Relaxed structures from a DFT study of Ti on Si's site paired with one Si vacancy in Ti5Si3 (P63/mcm)

They can include metastable forms and reference structures, such as a clean host or a free molecule. Learned potentials proposed many of the starting structures, and made any amorphous part.

A periodic cell (Si52Ti91), relaxed in r2SCAN:
143
Lattice="0 -12.8936 0 11.1662 -6.4468 0 0 0 15.3351" pbc="T T T"
Ti 11.131 -15.076 0.019
Ti 3.679 -10.698 0.006
Ti 7.416 -4.321 0.001
Si 3.099 -6.352 0.313
Ti 2.017 -4.068 1.004
Si 9.682 -16.858 1.238
Si 9.693 -8.975 1.178
Si 5.974 -15.401 1.262
Ti 8.315 -14.552 1.302
Si 2.935 -12.869 1.281
Ti 5.597 -12.88 1.268
Si 10.265 -12.945 1.272
Ti 0.932 -11.266 1.278
Ti 8.315 -11.295 1.272
Si 5.973 -10.361 1.261
Si 6.632 -6.452 1.334
Ti 9.288 -6.467 1.262
Ti 0.874 -1.448 1.279
Si 2.247 -8.908 1.377
Ti 4.669 -8.081 1.371
Ti 4.697 -4.764 1.362
Ti 11.007 -10.732 2.406
Ti 1.499 -6.507 2.381
Ti 11.088 -15.138 2.55
Ti 3.705 -2.176 2.524
Ti 7.452 -17.17 2.565
Ti 3.732 -10.744 2.568
Ti 7.471 -8.629 2.559
Si 1.43 -2.589 3.644
Ti 10.24 -17.752 3.805
Ti 6.528 -14.487 3.834
Si 4.514 -12.909 3.816
Ti 9.365 -12.906 3.762
Ti 6.528 -11.321 3.837
Si 1.457 -10.396 3.817
Ti 10.225 -8.062 3.809
Si 8.245 -6.452 3.814
Si 8.905 -15.417 3.902
Ti 1.834 -12.921 3.854
Si 8.912 -10.397 3.879
Si 5.219 -9.001 3.869
Ti 5.588 -6.458 3.895
Ti 2.859 -4.825 3.94
Si 5.207 -3.911 3.879
Ti 2.846 -8.134 3.976
Ti 0.078 -4.422 5.027
Ti 3.721 -10.76 5.123
Ti 7.463 -8.598 5.117
Ti 0.075 -8.496 5.062
Ti 7.455 -4.31 5.122
Ti 3.681 -2.161 5.093
Si 9.733 -16.79 6.33
Si 9.739 -9.011 6.324
Ti 0.95 -1.649 6.347
Si 5.98 -15.42 6.37
Ti 8.366 -14.497 6.402
Si 2.906 -12.904 6.389
Ti 5.575 -12.898 6.376
Si 10.364 -12.894 6.397
Ti 0.94 -11.278 6.387
Ti 8.375 -11.295 6.391
Si 5.994 -10.375 6.38
Si 2.277 -8.971 6.431
Ti 4.677 -8.058 6.412
Ti 1.895 -6.459 6.377
Si 6.675 -6.452 6.416
Ti 9.351 -6.452 6.369
Ti 4.678 -4.846 6.402
Si 2.276 -3.95 6.398
Ti 0.01 -4.295 7.637
Ti 7.474 -17.172 7.661
Ti 3.727 -10.75 7.667
Ti 0.001 -8.596 7.652
Ti 7.473 -8.611 7.663
Ti 3.717 -2.152 7.652
Ti 10.239 -17.705 8.934
Ti 6.521 -14.489 8.936
Ti 1.846 -12.893 8.937
Si 4.527 -12.89 8.927
Ti 6.522 -11.289 8.936
Si 1.456 -10.35 8.947
Si 8.913 -10.375 8.934
Ti 2.806 -8.051 8.937
Ti 10.251 -8.067 8.927
Si 0.816 -6.438 8.91
Ti 5.601 -6.443 8.948
Si 8.269 -6.444 8.92
Ti 2.813 -4.841 8.899
Si 5.2 -3.91 8.919
Si 8.908 -15.396 8.953
Ti 9.33 -12.884 8.954
Si 5.198 -8.975 8.95
Si 1.465 -2.543 8.968
Ti 7.458 -17.187 10.211
Ti 3.748 -15.02 10.203
Ti 11.155 -14.994 10.232
Ti 11.141 -10.763 10.223
Ti 3.718 -10.744 10.209
Ti 7.464 -8.588 10.216
Si 2.254 -8.959 11.447
Ti 4.665 -4.821 11.437
Si 2.265 -3.904 11.353
Si 9.718 -16.787 11.511
Si 5.996 -15.409 11.51
Ti 8.377 -14.476 11.495
Si 2.909 -12.883 11.486
Ti 5.586 -12.882 11.496
Ti 0.925 -11.278 11.486
Ti 8.355 -11.27 11.478
Si 5.974 -10.354 11.481
Si 9.724 -8.979 11.514
Ti 4.645 -8.036 11.483
Ti 1.873 -6.428 11.486
Si 6.648 -6.441 11.518
Ti 9.328 -6.441 11.481
Si 10.37 -12.846 11.617
Ti 0.951 -1.633 11.552
Ti 7.456 -17.185 12.761
Ti 3.712 -10.723 12.766
Ti 7.433 -8.603 12.766
Ti 0.015 -8.52 12.822
Ti 3.7 -2.137 12.75
Ti 0.068 -4.271 12.88
Ti 2.894 -4.779 13.72
Ti 2.756 -8.127 13.916
Ti 10.223 -17.756 14.049
Ti 6.522 -14.475 14.048
Ti 1.858 -12.864 14.03
Si 4.524 -12.865 14.049
Ti 6.529 -11.264 14.039
Si 1.427 -10.382 14.033
Ti 10.226 -8.02 14.024
Si 8.217 -6.449 14.031
Si 5.224 -3.87 14.024
Si 8.894 -15.448 14.06
Ti 9.185 -12.929 14.067
Si 8.938 -10.355 14.063
Si 5.175 -8.971 14.069
Ti 5.518 -6.431 14.107
Si 1.455 -2.51 14.192
Ti 0.766 -6.173 14.62
Ti 3.711 -15.017 15.319
Ti 7.435 -8.588 15.326

A periodic cell (Si52Ti91), relaxed in r2SCAN:
143
Lattice="0 -12.8936 0 11.1662 -6.4468 0 0 0 15.3351" pbc="T T T"
Ti 11.154 -14.943 0.01
Ti 11.153 -10.844 0.011
Ti 2.026 -6.447 1.225
Si 9.706 -16.784 1.256
Si 5.999 -15.413 1.27
Ti 8.386 -14.462 1.298
Si 2.911 -12.893 1.282
Ti 5.584 -12.893 1.279
Ti 0.925 -11.275 1.28
Ti 8.386 -11.323 1.298
Si 5.999 -10.373 1.269
Si 2.262 -8.978 1.253
Si 9.706 -9.002 1.256
Ti 4.663 -8.068 1.267
Si 6.644 -6.446 1.276
Ti 9.325 -6.446 1.267
Ti 4.663 -4.825 1.267
Si 2.262 -3.915 1.252
Ti 0.925 -1.618 1.281
Ti 11.137 -15.019 2.533
Ti 11.137 -10.765 2.534
Ti 3.72 -10.738 2.548
Ti 3.72 -2.155 2.548
Ti 7.441 -8.595 2.553
Ti 7.441 -4.298 2.553
Ti 10.229 -17.712 3.822
Si 8.878 -15.427 3.835
Ti 6.485 -14.515 3.835
Ti 1.841 -12.893 3.83
Si 4.506 -12.893 3.828
Ti 6.485 -11.271 3.834
Si 1.453 -10.357 3.812
Si 8.878 -10.358 3.835
Si 5.172 -8.965 3.836
Ti 10.229 -8.074 3.822
Ti 2.793 -8.005 3.822
Ti 0.653 -6.446 3.84
Ti 5.596 -6.446 3.833
Si 8.26 -6.446 3.823
Ti 2.793 -4.888 3.822
Si 5.172 -3.928 3.836
Si 1.454 -2.535 3.813
Ti 9.024 -12.893 3.991
Ti 11.147 -15.076 5.109
Ti 3.71 -10.742 5.11
Ti 11.147 -10.71 5.11
Ti 7.431 -8.579 5.115
Ti 7.431 -4.314 5.115
Ti 3.71 -2.151 5.11
Si 10.374 -12.893 6.294
Si 9.698 -16.82 6.394
Si 5.974 -15.427 6.392
Ti 8.358 -14.514 6.409
Si 2.915 -12.893 6.387
Ti 5.599 -12.893 6.372
Ti 0.926 -11.282 6.381
Ti 8.358 -11.272 6.409
Si 5.974 -10.359 6.391
Si 2.263 -8.977 6.399
Si 9.698 -8.966 6.394
Ti 4.65 -8.057 6.399
Ti 1.888 -6.446 6.409
Si 6.632 -6.446 6.405
Ti 9.302 -6.446 6.393
Ti 4.65 -4.835 6.399
Si 2.263 -3.915 6.399
Ti 0.926 -1.61 6.381
Ti 3.719 -15.039 7.67
Ti 11.155 -15.033 7.67
Ti 11.155 -10.753 7.67
Ti 3.719 -10.747 7.669
Ti 7.439 -8.595 7.675
Ti 7.44 -4.298 7.675
Ti 10.234 -17.729 8.945
Ti 6.513 -14.501 8.949
Si 4.524 -12.893 8.941
Ti 9.319 -12.893 8.923
Ti 6.513 -11.285 8.948
Si 1.456 -10.367 8.937
Ti 10.234 -8.058 8.945
Si 8.246 -6.446 8.949
Si 1.456 -2.526 8.937
Si 8.9 -15.419 8.955
Ti 1.858 -12.893 8.951
Si 8.9 -10.367 8.955
Si 5.178 -8.976 8.951
Ti 2.793 -8.06 8.952
Si 0.81 -6.446 8.956
Ti 5.577 -6.446 8.954
Ti 2.793 -4.832 8.952
Si 5.178 -3.917 8.951
Ti 3.716 -10.748 10.227
Ti 0.002 -8.601 10.222
Ti 7.441 -8.594 10.228
Ti 0.002 -4.292 10.222
Ti 7.441 -4.299 10.228
Ti 3.717 -2.145 10.227
Si 9.708 -16.814 11.498
Si 5.982 -15.418 11.504
Ti 8.376 -14.506 11.51
Si 2.912 -12.893 11.512
Ti 5.581 -12.893 11.502
Si 10.366 -12.893 11.474
Ti 0.929 -11.278 11.511
Ti 8.376 -11.281 11.51
Si 5.982 -10.368 11.504
Si 2.262 -8.97 11.498
Si 9.708 -8.973 11.498
Ti 4.652 -8.058 11.505
Ti 1.859 -6.447 11.502
Si 6.641 -6.446 11.514
Ti 9.309 -6.447 11.5
Ti 4.652 -4.835 11.505
Si 2.261 -3.923 11.498
Ti 0.929 -1.615 11.512
Ti 7.452 -17.182 12.781
Ti 11.158 -15.046 12.79
Ti 3.712 -10.74 12.781
Ti 11.158 -10.741 12.79
Ti 7.452 -8.604 12.781
Ti 3.712 -2.153 12.781
Si 4.518 -12.893 14.048
Ti 9.291 -12.893 13.967
Ti 2.81 -8.064 14.037
Si 0.827 -6.447 14.026
Ti 2.809 -4.829 14.037
Ti 10.226 -17.717 14.057
Si 8.901 -15.4 14.089
Ti 6.511 -14.494 14.052
Ti 1.844 -12.893 14.065
Ti 6.511 -11.292 14.052
Si 1.447 -10.354 14.092
Si 8.901 -10.387 14.089
Si 5.188 -8.979 14.053
Ti 10.226 -8.07 14.057
Ti 5.571 -6.446 14.064
Si 8.247 -6.446 14.051
Si 5.188 -3.914 14.052
Si 1.447 -2.54 14.093
Ti 7.445 -17.19 15.331
Ti 3.729 -15.034 15.332
Ti 3.729 -10.752 15.332
Ti 7.445 -8.597 15.331

A periodic cell (Si52Ti91), relaxed in r2SCAN:
143
Lattice="0 -12.8936 0 11.1662 -6.4468 0 0 0 15.3351" pbc="T T T"
Ti 11.165 -15.054 0.018
Ti 3.744 -15.021 0.016
Ti 11.104 -10.778 0.022
Ti 3.713 -10.736 0.018
Ti 7.441 -8.608 0.02
Ti 7.44 -4.303 0.021
Ti 1.884 -6.432 1.228
Si 9.709 -16.81 1.316
Si 5.978 -15.435 1.301
Ti 8.348 -14.521 1.291
Si 2.922 -12.873 1.302
Ti 5.586 -12.903 1.3
Si 10.323 -12.92 1.285
Ti 0.938 -11.253 1.3
Ti 8.348 -11.297 1.286
Si 5.976 -10.378 1.295
Si 2.264 -8.95 1.31
Si 9.69 -9.001 1.341
Ti 4.661 -8.073 1.297
Si 6.641 -6.453 1.298
Ti 9.301 -6.453 1.305
Ti 4.613 -4.887 1.299
Ti 2.19 -3.843 1.327
Ti 0.837 -1.456 1.312
Ti 3.743 -15.02 2.587
Ti 11.156 -10.876 2.606
Ti 3.715 -10.73 2.58
Ti 7.426 -8.603 2.582
Ti 0.01 -8.536 2.575
Ti 7.44 -4.301 2.582
Si 1.459 -2.589 3.734
Ti 10.239 -17.736 3.844
Si 8.899 -10.375 3.849
Si 8.914 -15.419 3.856
Ti 6.516 -14.507 3.853
Ti 1.837 -12.884 3.864
Si 4.52 -12.887 3.862
Ti 9.244 -12.897 3.853
Ti 6.51 -11.285 3.859
Si 1.447 -10.331 3.859
Si 5.169 -8.973 3.863
Ti 10.223 -8.071 3.87
Ti 2.788 -8.041 3.858
Ti 5.595 -6.455 3.865
Si 8.247 -6.452 3.859
Ti 2.797 -4.939 3.882
Si 5.173 -3.934 3.867
Ti 3.708 -10.741 5.135
Ti 7.44 -8.604 5.135
Ti 0.016 -8.512 5.121
Ti 0 -4.348 5.137
Ti 7.445 -4.299 5.13
Ti 3.698 -2.156 5.133
Si 9.715 -16.799 6.376
Si 5.974 -15.427 6.4
Ti 8.354 -14.507 6.413
Si 2.905 -12.898 6.409
Ti 5.578 -12.898 6.407
Si 10.334 -12.889 6.423
Ti 0.931 -11.274 6.404
Ti 8.351 -11.28 6.413
Si 5.97 -10.366 6.411
Si 2.259 -8.96 6.392
Si 9.711 -8.982 6.398
Ti 4.648 -8.049 6.412
Si 6.649 -6.45 6.412
Ti 9.324 -6.446 6.405
Ti 4.657 -4.848 6.419
Si 2.263 -3.948 6.394
Ti 0.94 -1.644 6.377
Ti 1.857 -6.453 6.482
Ti 7.447 -17.189 7.682
Ti 11.163 -15.043 7.675
Ti 3.707 -10.746 7.686
Ti 11.164 -10.746 7.68
Ti 7.443 -8.601 7.686
Ti 3.711 -2.158 7.681
Ti 10.227 -17.725 8.95
Si 8.896 -15.418 8.964
Ti 6.506 -14.508 8.962
Ti 1.848 -12.899 8.966
Si 4.517 -12.9 8.957
Ti 9.3 -12.897 8.963
Ti 6.506 -11.288 8.96
Si 1.448 -10.373 8.962
Si 8.897 -10.373 8.963
Si 5.175 -8.979 8.963
Ti 2.783 -8.066 8.959
Ti 10.233 -8.064 8.96
Si 0.795 -6.451 8.982
Ti 5.579 -6.452 8.961
Si 8.247 -6.449 8.956
Ti 2.787 -4.842 8.956
Si 5.176 -3.926 8.959
Si 1.454 -2.532 8.972
Ti 11.157 -15.05 10.239
Ti 3.711 -10.754 10.238
Ti 11.155 -10.748 10.244
Ti 7.442 -8.598 10.238
Ti 7.439 -4.301 10.237
Ti 3.719 -2.152 10.243
Si 9.7 -16.822 11.515
Si 5.978 -15.427 11.53
Ti 8.367 -14.51 11.517
Si 2.905 -12.901 11.522
Ti 5.574 -12.899 11.518
Si 10.356 -12.899 11.527
Ti 0.919 -11.292 11.515
Ti 8.367 -11.289 11.516
Si 5.978 -10.37 11.511
Si 2.253 -8.983 11.516
Si 9.701 -8.976 11.522
Ti 4.642 -8.059 11.519
Ti 1.855 -6.458 11.507
Si 6.635 -6.451 11.514
Ti 9.303 -6.452 11.519
Ti 4.652 -4.841 11.509
Si 2.261 -3.935 11.497
Ti 0.932 -1.636 11.557
Ti 11.154 -15.06 12.793
Ti 3.716 -10.748 12.792
Ti 7.435 -8.599 12.794
Ti 0.001 -4.286 12.795
Ti 7.444 -4.307 12.795
Ti 3.696 -2.158 12.798
Si 0.79 -6.465 14.035
Ti 2.8 -4.878 14.036
Ti 10.236 -17.742 14.089
Si 8.895 -15.428 14.074
Ti 6.508 -14.509 14.078
Ti 1.849 -12.893 14.07
Si 4.52 -12.892 14.069
Ti 9.294 -12.905 14.075
Ti 6.504 -11.289 14.067
Si 1.453 -10.373 14.067
Si 8.885 -10.38 14.057
Si 5.176 -8.978 14.074
Ti 2.786 -8.071 14.07
Ti 10.218 -8.068 14.078
Ti 5.585 -6.458 14.068
Si 8.243 -6.454 14.082
Si 5.182 -3.932 14.065
Si 1.46 -2.559 14.218
